Relaxed surfaces of Ca3AlP3 (Pnma)

Miller indices refer to the conventional cell with roughly a = 11.9 Å, b = 4.1 Å, c = 13.1 Å. A slab's termination, or an adsorbate's site, needn't be the most stable one. Unless it was free, the lattice is the bulk crystal's, which may come from another functional.

A (100) slab (4 Al, 12 Ca and 12 P atoms), relaxed in r2SCAN:
28
Lattice="4.0722 0 0 0 13.0814 0 0 0 26.7664" pbc="T T F"
P 3.054 8.25 7.567
Ca 1.018 10.247 7.606
Ca 1.018 6.609 8.613
P 3.054 11.589 9.203
Ca 3.054 1.4 9.685
Al 3.054 9.214 9.713
P 3.054 4.464 9.788
P 1.018 8.517 10.925
Al 1.018 3.906 11.017
Ca 1.018 11.683 11.237
P 1.018 1.534 11.532
Ca 3.054 6.498 12.039
Ca 3.054 2.775 13.09
P 1.018 4.883 13.224
P 3.054 11.423 13.543
Ca 1.018 9.315 13.677
Ca 1.018 13.039 14.727
P 3.054 8.075 15.235
Ca 3.054 5.142 15.53
Al 3.054 10.447 15.749
P 3.054 1.976 15.841
P 1.018 11.005 16.978
Al 1.018 2.673 17.053
Ca 1.018 7.941 17.082
P 1.018 5.049 17.564
Ca 3.054 0.068 18.154
P 1.018 1.709 19.199
Ca 3.054 3.706 19.16

A (001) slab (4 Al, 12 Ca and 12 P atoms), relaxed in r2SCAN:
28
Lattice="4.0722 0 0 0 11.9856 0 0 0 28.0761" pbc="T T F"
Ca 1.018 4.439 7.823
P 3.054 10.974 9.033
Ca 1.018 0.828 9.094
P 3.054 3.149 9.062
P 1.018 6.451 9.583
Ca 1.018 9.252 10.006
Al 3.054 5.39 10.237
Ca 1.018 3.332 11.375
Al 3.054 11.319 11.365
P 1.018 0.556 12.111
P 3.054 9.113 12.293
P 3.054 4.807 12.541
Ca 1.018 6.912 12.647
Ca 1.018 10.26 13.953
Ca 3.054 1.726 14.123
Ca 3.054 5.074 15.429
P 1.018 7.179 15.535
P 1.018 2.873 15.783
P 3.054 11.43 15.965
Al 1.018 0.666 16.712
Ca 3.054 8.654 16.701
Al 1.018 6.596 17.839
Ca 3.054 2.733 18.07
P 3.054 5.535 18.493
P 1.018 1.012 19.043
P 1.018 8.837 19.014
Ca 3.054 11.157 18.982
Ca 3.054 7.546 20.253

A (101) slab (8 Al, 24 Ca and 24 P atoms), relaxed in r2SCAN:
56
Lattice="4.0722 0 0 0 17.742 0 0 0 32.9943" pbc="T T F"
Ca 1.018 5.76 7.452
P 3.054 7.744 7.885
Ca 3.054 16.699 8.446
P 3.054 4.175 8.73
Ca 1.018 8.986 9.305
P 1.018 0.271 9.567
Al 3.054 6.3 9.755
Ca 1.018 3.649 10.526
P 3.054 14.743 10.46
Ca 1.018 12.549 10.93
Al 1.018 16.033 10.945
P 3.054 10.56 11.067
P 1.018 6.588 11.166
Ca 3.054 0.57 11.59
Ca 1.018 9.039 12.678
P 3.054 3.004 13.024
P 1.018 16.881 13.152
Ca 3.054 5.931 13.269
Al 3.054 11.302 13.385
Ca 3.054 14.888 13.5
P 1.018 12.614 13.811
Al 1.018 3.32 14.327
P 3.054 9.27 14.613
Ca 3.054 0.472 14.988
P 1.018 5.544 15.267
P 1.018 1.954 16.339
Ca 1.018 10.465 16.268
Ca 1.018 13.841 16.425
Ca 3.054 3.901 16.569
Ca 3.054 7.277 16.726
P 3.054 15.788 16.655
P 3.054 12.198 17.727
Ca 1.018 17.27 18.006
P 1.018 8.472 18.381
Al 3.054 14.422 18.667
P 3.054 5.128 19.184
Ca 1.018 2.853 19.494
Al 1.018 6.44 19.609
Ca 1.018 11.811 19.725
P 3.054 0.861 19.842
P 1.018 14.738 19.97
Ca 3.054 8.703 20.316
Ca 1.018 17.172 21.404
P 3.054 11.154 21.828
P 1.018 7.182 21.927
Al 3.054 1.709 22.05
Ca 3.054 5.193 22.065
P 1.018 2.999 22.534
Ca 3.054 14.093 22.468
Al 1.018 11.442 23.239
P 3.054 17.471 23.427
Ca 3.054 8.756 23.689
P 1.018 13.567 24.264
Ca 1.018 1.043 24.548
P 1.018 9.998 25.109
Ca 3.054 11.982 25.543

A (102) slab (8 Al, 24 Ca and 24 P atoms), relaxed in r2SCAN:
56
Lattice="4.0722 0 0 0 27.3082 0 0 0 30.6715" pbc="T T F"
Ca 3.054 23.647 7.928
P 1.018 25.29 8.47
Ca 3.054 26.46 10.223
P 3.054 14.904 10.39
P 3.054 22.559 10.476
Al 1.018 23.966 10.462
Ca 3.054 4.487 10.685
Ca 1.018 12.9 10.739
P 3.054 1.829 11.234
Ca 1.018 16.568 11.223
Ca 1.018 20.598 11.542
P 1.018 25.53 12.243
Al 1.018 2.457 12.337
P 3.054 18.768 12.279
P 1.018 4.98 12.436
P 3.054 11.884 12.476
Al 3.054 14.246 12.687
Ca 3.054 23.682 13.203
Ca 3.054 7.085 13.62
Ca 3.054 27.262 13.686
P 1.018 15.023 13.867
Al 3.054 20.194 14.234
Ca 3.054 3.72 14.31
Ca 1.018 17.801 14.296
P 1.018 21.633 14.272
Ca 1.018 12.048 14.406
P 1.018 1.821 14.647
P 1.018 8.629 14.627
P 3.054 18.679 16.045
P 3.054 25.487 16.025
Ca 3.054 15.26 16.265
P 3.054 5.675 16.399
Al 1.018 7.114 16.437
Ca 3.054 9.507 16.376
Ca 1.018 23.588 16.361
P 3.054 12.285 16.805
Ca 1.018 0.046 16.986
Ca 1.018 20.224 17.052
Ca 1.018 3.626 17.469
Al 1.018 13.062 17.985
P 1.018 15.425 18.196
P 3.054 22.328 18.235
Al 3.054 24.851 18.335
P 3.054 1.778 18.429
P 1.018 8.541 18.392
Ca 3.054 6.71 19.129
Ca 3.054 10.741 19.449
P 1.018 25.48 19.437
Ca 3.054 14.408 19.933
Ca 1.018 22.821 19.987
Al 3.054 3.343 20.21
P 1.018 4.749 20.195
P 1.018 12.404 20.281
Ca 1.018 0.848 20.448
P 3.054 2.018 22.201
Ca 1.018 3.661 22.744
